Relaxed point defects in SiHf2GeO8 (I-4)

Each is one defect in a periodic cell, named by the atoms that it adds and removes. Nearby atoms may have rearranged, and its site needn't be the most stable one. Unless it was free, the lattice is the bulk crystal's, which may come from another functional.

One interstitial H atom (Ge5HHf10O40Si5, net moment 1 μB), relaxed in r2SCAN with the lattice free:
61
Lattice="2.4735 7.2077 -5.2493 7.227 -2.3555 5.2253 9.539 -19.1383 10.4489" pbc="T T T"
O 3.249 5.986 -4.461
Ge 4.87 2.429 -2.624
O 3.511 1.648 -1.804
O 6.2 3.241 -1.786
O 6.066 0.849 -0.838
Hf 7.194 -2.362 0.037
Si 4.846 0.06 -0.031
Hf 7.271 2.458 -0.018
O 5.635 -1.145 0.8
O 8.879 1.236 0.792
O 3.254 -1.312 1.719
O 6.439 -3.425 1.779
O 8.056 -1.273 1.758
Ge 7.248 -4.751 2.632
Hf 4.802 -2.372 2.605
Hf 9.68 -2.322 2.578
Ge 7.224 0.028 2.614
O 8.592 -3.919 3.417
O 5.9 -5.545 3.46
O 10.73 -5.499 3.451
O 5.975 -7.958 4.397
O 10.863 -7.905 4.407
O 8.401 -6.321 4.387
O 6.008 -3.152 4.419
O 10.874 -3.097 4.371
O 8.474 -1.563 4.415
Hf 9.649 -9.514 5.202
Si 7.203 -7.155 5.185
Si 12.036 -7.109 5.24
Hf 9.64 -4.701 5.233
Si 7.241 -2.353 5.203
O 6.389 -10.709 5.974
O 11.254 -10.723 6.022
O 7.994 -8.358 6.002
O 12.829 -8.312 6.058
O 11.246 -5.918 6.068
O 10.382 -13.264 6.995
O 8.793 -10.61 6.963
O 13.662 -10.525 6.974
O 10.414 -8.454 6.986
O 15.278 -8.392 6.954
O 8.826 -5.821 6.981
Hf 11.938 -14.467 7.79
Hf 7.209 -14.291 7.836
Ge 9.58 -11.925 7.836
Hf 12.061 -9.476 7.81
Ge 14.566 -11.857 7.893
H 12.173 -12.079 8.11
O 12.744 -12.722 8.58
O 10.926 -11.095 8.648
O 16.006 -11.038 8.637
O 10.865 -15.962 8.7
O 13.191 -15.06 9.584
O 15.62 -13.487 9.59
O 10.74 -13.528 9.673
Si 14.411 -14.287 10.411
Hf 11.967 -16.724 10.472
O 13.602 -17.875 11.24
O 15.202 -15.484 11.236
O 16.013 -17.759 12.21
O 15.473 -19.937 13.916
